Relaxed structures: P213 PtAl(110) on P63/mmc Ru(10-11)

2 cells of PtAl(110) on 5 of Ru(10-11), with [1-1-1] along [4-51-3]; the film is strained by −0.1% and −2.0% in the plane and +1.1% along its normal. The learned potential PET-MAD placed the film on the substrate, for up to three pairs of terminations. DFT then relaxed up to 6 Å on each side of the interface, with the rest of the substrate held and the rest of the film rigid, and the same atoms of each slab alone.

The interface (32 Al, 32 Pt and 60 Ru atoms), relaxed in r2SCAN+rVV10:
124
Lattice="-6.7479 -4.8653 0 6.7479 -4.8653 0 0 0 38.4" pbc="T T F"
Ru -5.4 -5.038 6.681
Ru -2.7 -5.038 6.681
Ru -0.001 -5.038 6.681
Ru 2.698 -5.038 6.681
Ru 5.397 -5.038 6.681
Ru -1.35 -7.259 6.965
Ru 1.349 -7.259 6.965
Ru -2.699 -2.393 6.965
Ru 0 -2.393 6.965
Ru 2.699 -2.393 6.965
Ru -0.002 -8.813 8.637
Ru -4.051 -3.947 8.637
Ru -1.352 -3.947 8.637
Ru 1.348 -3.947 8.637
Ru 4.047 -3.947 8.637
Ru -2.7 -6.187 8.941
Ru 0 -6.187 8.941
Ru 2.699 -6.187 8.941
Ru -1.35 -1.321 8.941
Ru 1.349 -1.321 8.941
Ru -1.35 -7.674 10.691
Ru 1.349 -7.674 10.691
Ru -2.7 -2.808 10.691
Ru -0.001 -2.808 10.691
Ru 2.698 -2.808 10.691
Ru -4.049 -5.054 11.027
Ru -1.35 -5.054 11.027
Ru 1.349 -5.054 11.027
Ru 4.048 -5.054 11.027
Ru -0.001 -0.188 11.027
Ru -2.699 -6.562 12.721
Ru 0.004 -6.566 12.727
Ru 2.702 -6.559 12.728
Ru -1.343 -1.697 12.713
Ru 1.346 -1.694 12.712
Ru -2.688 -3.935 13.049
Ru -0.002 -3.946 13.044
Ru -5.4 -3.937 13.066
Ru 2.694 -3.94 13.056
Ru 5.403 -3.943 13.056
Ru -4.024 -5.387 14.729
Ru -1.359 -5.421 14.761
Ru 1.339 -5.426 14.78
Ru 4.051 -5.389 14.753
Ru -0.006 -0.528 14.794
Ru -2.676 -7.667 15.143
Ru -1.341 -2.777 15.116
Ru 1.334 -2.806 15.098
Ru -0.022 -7.673 15.163
Ru 2.72 -7.645 15.153
Ru -2.675 -4.358 16.814
Ru -5.363 -4.31 16.779
Ru -0.023 -4.315 16.759
Ru 2.656 -4.327 16.761
Ru 5.441 -4.313 16.902
Ru -4.097 -6.543 16.956
Ru 4.136 -6.478 17.042
Ru -1.316 -6.536 17.135
Ru 0.015 -1.715 17.122
Ru 1.325 -6.53 17.159
Al -3.749 -2.995 18.642
Al 3.739 -3.013 18.638
Al 0.406 -8.689 18.982
Al 0.762 -3.731 19.02
Pt 2.737 -5.372 19.25
Pt -4.11 -5.338 19.239
Pt -0.018 -6.305 19.714
Pt -0.003 -1.456 19.821
Pt -1.678 -3.882 20.02
Pt 5.109 -3.992 20.313
Al 4.451 -6.385 20.846
Al -2.287 -6.247 20.823
Pt 2.393 -2.959 20.891
Pt 2.3 -7.817 20.977
Al 1.672 -5.389 21.543
Al -5.078 -5.417 21.564
Al -0.03 -7.798 21.947
Al -0.012 -2.982 21.893
Pt -0.643 -5.383 22.59
Al -2.725 -3.897 22.575
Pt -0.644 -0.567 22.628
Al 4.013 -3.902 22.652
Pt -3.349 -6.33 23.255
Pt 3.391 -6.346 23.27
Pt -5.061 -3.913 23.7
Pt 1.686 -3.909 23.685
Pt -1.041 -7.828 24.336
Al 1.059 -6.338 24.341
Pt -1.041 -2.962 24.336
Al 1.059 -1.473 24.341
Al -1.689 -5.395 24.999
Al 5.058 -5.395 24.999
Al -3.381 -2.967 25.428
Al 3.367 -2.967 25.428
Al 0.647 -8.755 26.076
Pt -4.022 -5.407 26.092
Pt 2.726 -5.407 26.092
Al 0.647 -3.89 26.076
Pt 0.015 -6.338 26.716
Pt 0.015 -1.473 26.716
Pt -1.7 -3.902 27.147
Pt 5.048 -3.901 27.147
Pt 2.346 -7.816 27.797
Al -2.335 -6.339 27.822
Al 4.413 -6.339 27.822
Pt 2.346 -2.95 27.797
Al -5.02 -5.388 28.49
Al 1.727 -5.388 28.49
Al 0.002 -7.838 28.864
Al 0.002 -2.973 28.864
Pt -0.662 -5.393 29.425
Pt -0.662 -0.528 29.425
Al -2.803 -3.868 29.652
Al 3.945 -3.868 29.652
Pt -3.38 -6.332 30.321
Pt 3.368 -6.332 30.321
Pt -5.138 -3.956 30.604
Pt 1.61 -3.956 30.604
Pt -1.009 -7.74 31.22
Al 1.079 -6.36 31.217
Pt -1.009 -2.874 31.22
Al 1.079 -1.494 31.217
Al -1.61 -5.296 31.753
Al 5.138 -5.296 31.753

The strained slab of P213 PtAl(110) alone (32 Al and 32 Pt atoms), relaxed in r2SCAN+rVV10:
64
Lattice="-6.7479 -4.8653 0 6.7479 -4.8653 0 0 0 26.88" pbc="T T F"
Al -3.417 -2.925 6.839
Al 3.33 -2.925 6.839
Al 0.644 -8.881 7.407
Pt -3.986 -5.379 7.437
Pt 2.761 -5.379 7.437
Al 0.644 -4.016 7.407
Pt 0.129 -6.469 8.051
Pt 0.129 -1.604 8.051
Pt -1.654 -3.981 8.35
Pt 5.093 -3.981 8.35
Al -2.211 -6.372 9.016
Al 4.537 -6.372 9.016
Pt 2.395 -7.879 9.197
Pt 2.395 -3.014 9.197
Al -5.021 -5.458 9.763
Al 1.727 -5.458 9.763
Al -0.005 -7.881 10.171
Al -0.005 -3.015 10.171
Al -2.683 -3.96 10.831
Al 4.065 -3.96 10.831
Pt -0.605 -5.44 10.855
Pt -0.605 -0.575 10.855
Pt -3.316 -6.392 11.469
Pt 3.432 -6.392 11.469
Pt -5.017 -3.958 11.922
Pt 1.731 -3.958 11.922
Pt -1.011 -7.869 12.564
Al 1.088 -6.379 12.569
Pt -1.011 -3.003 12.564
Al 1.088 -1.514 12.569
Al -1.66 -5.435 13.226
Al 5.088 -5.435 13.226
Al -3.351 -3.007 13.656
Al 3.397 -3.007 13.656
Al 0.677 -8.796 14.304
Pt -3.993 -5.448 14.319
Pt 2.755 -5.448 14.319
Al 0.677 -3.93 14.304
Pt 0.045 -6.379 14.943
Pt 0.045 -1.514 14.943
Pt -1.671 -3.942 15.375
Pt 5.077 -3.942 15.375
Pt 2.376 -7.856 16.024
Al -2.305 -6.38 16.05
Al 4.443 -6.38 16.05
Pt 2.376 -2.991 16.024
Al -4.991 -5.428 16.718
Al 1.757 -5.428 16.718
Al 0.032 -7.879 17.092
Al 0.032 -3.014 17.092
Pt -0.633 -5.434 17.652
Pt -0.633 -0.569 17.652
Al -2.773 -3.909 17.879
Al 3.975 -3.909 17.879
Pt -3.35 -6.373 18.548
Pt 3.397 -6.373 18.548
Pt -5.108 -3.997 18.832
Pt 1.64 -3.997 18.832
Pt -0.979 -7.78 19.448
Al 1.108 -6.4 19.445
Pt -0.979 -2.915 19.448
Al 1.108 -1.535 19.445
Al -1.581 -5.337 19.981
Al 5.167 -5.337 19.981

The interface (32 Al, 32 Pt and 60 Ru atoms), relaxed in r2SCAN+rVV10:
124
Lattice="-6.7479 -4.8653 0 6.7479 -4.8653 0 0 0 38.4" pbc="T T F"
Ru -5.4 -5.038 6.633
Ru -2.7 -5.038 6.633
Ru -0.001 -5.038 6.633
Ru 2.698 -5.038 6.633
Ru 5.397 -5.038 6.633
Ru -1.35 -7.259 6.917
Ru 1.349 -7.259 6.917
Ru -2.699 -2.393 6.917
Ru 0 -2.393 6.917
Ru 2.699 -2.393 6.917
Ru -0.002 -8.813 8.589
Ru -4.051 -3.947 8.589
Ru -1.352 -3.947 8.589
Ru 1.348 -3.947 8.589
Ru 4.047 -3.947 8.589
Ru -2.7 -6.187 8.893
Ru 0 -6.187 8.893
Ru 2.699 -6.187 8.893
Ru -1.35 -1.321 8.893
Ru 1.349 -1.321 8.893
Ru -1.35 -7.674 10.643
Ru 1.349 -7.674 10.643
Ru -2.7 -2.808 10.643
Ru -0.001 -2.808 10.643
Ru 2.698 -2.808 10.643
Ru -4.049 -5.054 10.979
Ru -1.35 -5.054 10.979
Ru 1.349 -5.054 10.979
Ru 4.048 -5.054 10.979
Ru -0.001 -0.188 10.979
Ru -2.693 -6.554 12.678
Ru 0 -6.551 12.664
Ru 2.698 -6.553 12.658
Ru -1.355 -1.697 12.659
Ru 1.35 -1.695 12.674
Ru -5.401 -3.945 13.008
Ru -2.705 -3.929 13.008
Ru 0.001 -3.938 13.026
Ru 2.7 -3.932 13.027
Ru 5.406 -3.92 13.005
Ru -4.071 -5.425 14.735
Ru 1.344 -5.389 14.738
Ru 4.06 -5.379 14.711
Ru 0.005 -0.559 14.706
Ru -1.343 -5.381 14.758
Ru 2.691 -7.663 15.03
Ru 0 -7.632 15.05
Ru -2.694 -7.613 15.096
Ru -1.324 -2.782 15.07
Ru 1.337 -2.801 15.132
Ru -5.428 -4.279 16.644
Ru -2.735 -4.345 16.725
Ru 2.734 -4.291 16.736
Ru 5.433 -4.339 16.687
Ru 0.053 -4.327 16.84
Ru 4 -6.563 16.911
Ru -1.252 -6.549 17.041
Ru -0.027 -1.651 17.085
Ru 1.407 -6.553 17.161
Ru -4.109 -6.506 17.178
Pt -1.653 -3.189 18.779
Pt 4.303 -3.237 18.764
Pt -4.858 -4.298 19.144
Al 4.038 -5.686 19.24
Al -2.589 -5.565 19.169
Pt 1.762 -4.406 19.175
Al 1.166 -1.869 19.614
Al 1.096 -6.754 19.746
Al -0.475 -9.114 20.113
Al -0.383 -4.402 20.402
Pt -1.15 -6.736 20.944
Al -3.162 -3.313 20.886
Al 3.463 -3.352 21.045
Pt -1.057 -1.701 20.978
Pt 2.87 -5.798 21.597
Pt -3.843 -5.731 21.574
Pt 1.209 -8.18 21.977
Pt 1.191 -3.284 22.015
Al 0.556 -5.783 22.676
Pt 5.232 -4.256 22.683
Pt -1.527 -4.238 22.701
Al 0.606 -0.858 22.665
Al -2.184 -6.683 23.333
Al -2.172 -1.816 23.328
Al -3.87 -4.24 23.731
Al 2.881 -4.256 23.75
Al 0.151 -8.194 24.402
Pt 2.229 -6.676 24.417
Al 0.151 -3.329 24.402
Pt 2.229 -1.811 24.417
Pt -0.485 -5.747 25.065
Pt -0.485 -0.882 25.065
Pt -2.182 -3.312 25.489
Pt 4.566 -3.312 25.489
Al -2.812 -5.745 26.149
Al 3.936 -5.745 26.149
Pt -4.911 -4.256 26.144
Pt 1.837 -4.256 26.144
Al 1.198 -6.685 26.808
Al 1.198 -1.82 26.808
Al -0.517 -9.128 27.219
Al -0.517 -4.263 27.219
Pt -1.145 -6.679 27.916
Al -3.228 -3.303 27.893
Al 3.52 -3.303 27.893
Pt -1.145 -1.813 27.916
Pt -3.84 -5.727 28.523
Pt 2.908 -5.727 28.523
Pt 1.181 -8.224 28.896
Pt 1.181 -3.358 28.896
Al 0.572 -5.768 29.555
Al 0.572 -0.903 29.555
Pt -1.559 -4.218 29.664
Pt 5.189 -4.218 29.664
Al -2.228 -6.712 30.404
Al -2.228 -1.847 30.404
Al -3.838 -4.233 30.777
Al 2.91 -4.233 30.777
Pt 2.19 -6.691 31.256
Pt 2.19 -1.826 31.256
Al 0.165 -8.236 31.361
Al 0.165 -3.371 31.361
Pt -0.396 -5.812 31.79
Pt -0.396 -0.946 31.79

The strained slab of P213 PtAl(110) alone (32 Al and 32 Pt atoms), relaxed in r2SCAN+rVV10:
64
Lattice="-6.7479 -4.8653 0 6.7479 -4.8653 0 0 0 26.88" pbc="T T F"
Pt -2.243 -3.348 6.925
Pt 4.505 -3.348 6.925
Al -2.833 -5.765 7.354
Al 3.915 -5.765 7.354
Pt -4.849 -4.226 7.478
Pt 1.899 -4.226 7.478
Al 1.19 -6.639 7.903
Al 1.19 -1.773 7.902
Al -0.427 -9.097 8.329
Al -0.427 -4.232 8.329
Pt -1.086 -6.598 9.006
Pt -1.086 -1.733 9.006
Al -3.223 -3.304 9.165
Al 3.525 -3.304 9.165
Pt -3.856 -5.768 9.829
Pt 2.892 -5.768 9.828
Pt 1.187 -8.13 10.196
Pt 1.187 -3.264 10.196
Al 0.569 -5.726 10.82
Pt -1.507 -4.228 10.789
Pt 5.241 -4.228 10.789
Al 0.569 -0.861 10.82
Al -2.13 -6.673 11.475
Al -2.13 -1.808 11.475
Al -3.848 -4.216 11.92
Al 2.9 -4.216 11.92
Al 0.173 -8.176 12.565
Pt 2.251 -6.659 12.58
Al 0.173 -3.311 12.565
Pt 2.252 -1.794 12.58
Pt -0.463 -5.73 13.228
Pt -0.463 -0.865 13.228
Pt -2.16 -8.16 13.652
Pt -2.16 -3.295 13.652
Al -2.789 -5.728 14.312
Al 3.958 -5.728 14.312
Pt -4.889 -4.238 14.307
Pt 1.859 -4.238 14.307
Al 1.22 -6.668 14.971
Al 1.22 -1.802 14.971
Al -0.495 -9.111 15.382
Al -0.495 -4.245 15.382
Pt -1.122 -6.661 16.079
Al -3.206 -3.285 16.056
Al 3.542 -3.285 16.056
Pt -1.123 -1.796 16.079
Pt -3.818 -5.71 16.686
Pt 2.93 -5.71 16.686
Pt 1.203 -8.206 17.059
Pt 1.203 -3.341 17.059
Al 0.594 -5.751 17.718
Al 0.594 -0.885 17.718
Pt -1.537 -4.2 17.827
Pt 5.211 -4.2 17.827
Al -2.206 -6.695 18.567
Al -2.206 -1.83 18.567
Al -3.816 -4.215 18.94
Al 2.932 -4.215 18.94
Pt 2.212 -6.673 19.419
Pt 2.212 -1.808 19.419
Al 0.187 -8.219 19.524
Al 0.187 -3.354 19.524
Pt -0.374 -5.794 19.953
Pt -0.374 -0.929 19.953

The interface (32 Al, 32 Pt and 60 Ru atoms), relaxed in r2SCAN+rVV10:
124
Lattice="-6.7479 -4.8653 0 6.7479 -4.8653 0 0 0 38.4" pbc="T T F"
Ru -5.4 -5.038 6.695
Ru -2.7 -5.038 6.695
Ru -0.001 -5.038 6.695
Ru 2.698 -5.038 6.695
Ru 5.397 -5.038 6.695
Ru -1.35 -7.259 6.979
Ru 1.349 -7.259 6.979
Ru -2.699 -2.393 6.979
Ru 0 -2.393 6.979
Ru 2.699 -2.393 6.979
Ru -0.002 -8.813 8.651
Ru -4.051 -3.947 8.651
Ru -1.352 -3.947 8.651
Ru 1.348 -3.947 8.651
Ru 4.047 -3.947 8.651
Ru -2.7 -6.187 8.955
Ru 0 -6.187 8.955
Ru 2.699 -6.187 8.955
Ru -1.35 -1.321 8.955
Ru 1.349 -1.321 8.955
Ru -1.35 -7.674 10.704
Ru 1.349 -7.674 10.704
Ru -2.7 -2.808 10.704
Ru -0.001 -2.808 10.704
Ru 2.698 -2.808 10.704
Ru -4.049 -5.054 11.041
Ru -1.35 -5.054 11.041
Ru 1.349 -5.054 11.041
Ru 4.048 -5.054 11.041
Ru -0.001 -0.188 11.041
Ru -2.702 -6.559 12.719
Ru 0.004 -6.559 12.738
Ru 2.705 -6.575 12.735
Ru -1.343 -1.698 12.729
Ru 1.355 -1.695 12.72
Ru -5.399 -3.941 13.066
Ru -2.689 -3.94 13.091
Ru 0.006 -3.941 13.063
Ru 2.695 -3.931 13.067
Ru 5.407 -3.942 13.078
Ru -4.07 -5.394 14.795
Ru -1.32 -5.417 14.799
Ru 1.367 -5.416 14.77
Ru 4.022 -5.396 14.759
Ru 0.03 -0.542 14.806
Ru -2.707 -7.629 15.111
Ru -1.335 -2.787 15.143
Ru 1.361 -2.785 15.106
Ru 2.693 -7.658 15.191
Ru 0.046 -7.643 15.167
Ru 5.385 -4.277 16.634
Ru 0.052 -4.326 16.724
Ru -2.681 -4.359 16.778
Ru 2.691 -4.353 16.803
Ru -4.092 -6.582 17.041
Ru -5.411 -4.346 16.952
Ru 4.121 -6.5 17.069
Ru -1.304 -6.563 17.179
Ru 1.389 -6.567 17.188
Ru -0.022 -1.714 17.216
Al 3.8 -3.159 18.761
Al -3.299 -3.131 18.905
Pt 5.796 -4.722 19.038
Pt -1.106 -4.419 18.982
Pt -3.755 -5.544 19.425
Pt 2.953 -5.534 19.365
Pt 1.292 -3.053 19.498
Pt 1.176 -7.941 19.718
Al 0.661 -5.505 20.322
Pt -1.445 -7.038 20.468
Al 0.746 -0.769 20.461
Pt -1.472 -2.17 20.579
Al -2.108 -4.644 21.226
Al 4.621 -4.634 21.2
Al 2.901 -7.046 21.525
Al 2.95 -2.224 21.484
Al 0.226 -3.136 22.12
Al 0.222 -7.989 22.15
Pt -4.436 -4.63 22.208
Pt 2.292 -4.613 22.171
Pt -0.382 -5.577 22.843
Pt -0.388 -0.705 22.869
Pt -2.096 -7.98 23.293
Pt -2.097 -3.117 23.311
Pt 1.917 -7.053 23.915
Al -2.725 -5.548 23.944
Al 4.014 -5.541 23.938
Pt 1.917 -2.2 23.898
Al -5.474 -4.613 24.584
Al 1.274 -4.613 24.584
Al -0.418 -7.05 25.013
Al -0.418 -2.185 25.013
Pt -1.059 -4.625 25.677
Pt 5.689 -4.625 25.677
Al -3.138 -3.108 25.662
Al 3.61 -3.108 25.662
Pt -3.774 -5.554 26.324
Pt 2.974 -5.554 26.324
Pt 1.264 -7.985 26.724
Pt 1.264 -3.12 26.724
Pt -1.458 -7.045 27.399
Al 0.639 -5.558 27.387
Pt -1.458 -2.179 27.399
Al 0.639 -0.693 27.387
Al -2.09 -4.6 28.08
Al 4.658 -4.6 28.08
Al 2.965 -7.075 28.471
Al 2.965 -2.21 28.471
Al 0.19 -8.002 29.097
Pt -4.437 -4.617 29.086
Pt 2.311 -4.617 29.086
Al 0.19 -3.136 29.097
Pt -0.422 -5.569 29.843
Pt -0.422 -0.704 29.843
Pt -2.144 -8.092 30.365
Pt -2.144 -3.227 30.365
Al -2.721 -5.614 30.825
Al 4.027 -5.614 30.825
Pt 1.966 -7.051 30.935
Pt 1.966 -2.186 30.935
Al -5.382 -4.635 31.431
Al 1.366 -4.635 31.431
Al -0.317 -7.361 31.75
Al -0.317 -2.496 31.75

The strained slab of P213 PtAl(110) alone (32 Al and 32 Pt atoms), relaxed in r2SCAN+rVV10:
64
Lattice="-6.7479 -4.8653 0 6.7479 -4.8653 0 0 0 25.92" pbc="T T F"
Al -3.169 -3.145 6.446
Al 3.578 -3.145 6.446
Pt -1.099 -4.501 6.664
Pt 5.649 -4.5 6.664
Pt -3.679 -5.636 7.094
Pt 3.069 -5.636 7.094
Pt 1.288 -8.042 7.437
Pt 1.287 -3.177 7.437
Al 0.735 -5.594 7.995
Al 0.735 -0.729 7.995
Pt -1.372 -7.054 8.113
Pt -1.372 -2.189 8.113
Al -2.066 -4.691 8.851
Al 4.682 -4.691 8.851
Al 2.982 -7.083 9.199
Al 2.982 -2.218 9.199
Al 0.276 -8.015 9.826
Al 0.276 -3.15 9.826
Pt -4.38 -4.661 9.907
Pt 2.367 -4.661 9.907
Pt -0.336 -5.593 10.487
Pt -0.336 -0.728 10.487
Pt -2.045 -7.999 10.944
Pt -2.045 -3.134 10.944
Pt 1.96 -7.083 11.597
Al -2.673 -5.576 11.609
Al 4.075 -5.576 11.609
Pt 1.96 -2.218 11.597
Al -5.432 -4.641 12.25
Al 1.316 -4.641 12.25
Al -0.375 -7.079 12.679
Al -0.375 -2.213 12.679
Pt -1.017 -4.654 13.342
Pt 5.731 -4.654 13.342
Al -3.095 -3.136 13.327
Al 3.653 -3.136 13.327
Pt -3.731 -5.582 13.99
Pt 3.017 -5.582 13.99
Pt 1.307 -8.014 14.389
Pt 1.307 -3.148 14.389
Pt -1.416 -7.073 15.064
Al 0.682 -5.586 15.053
Pt -1.416 -2.208 15.064
Al 0.682 -0.721 15.053
Al -2.047 -4.629 15.746
Al 4.7 -4.629 15.746
Al 3.008 -7.104 16.136
Al 3.008 -2.239 16.136
Al 0.232 -8.03 16.763
Pt -4.394 -4.646 16.752
Pt 2.353 -4.646 16.752
Al 0.232 -3.165 16.763
Pt -0.38 -5.598 17.509
Pt -0.38 -0.733 17.509
Pt -2.102 -8.121 18.031
Pt -2.102 -3.255 18.031
Al -2.678 -5.643 18.491
Al 4.069 -5.643 18.491
Pt 2.008 -7.079 18.601
Pt 2.008 -2.214 18.601
Al -5.339 -4.664 19.097
Al 1.409 -4.664 19.097
Al -0.274 -7.389 19.416
Al -0.274 -2.524 19.416
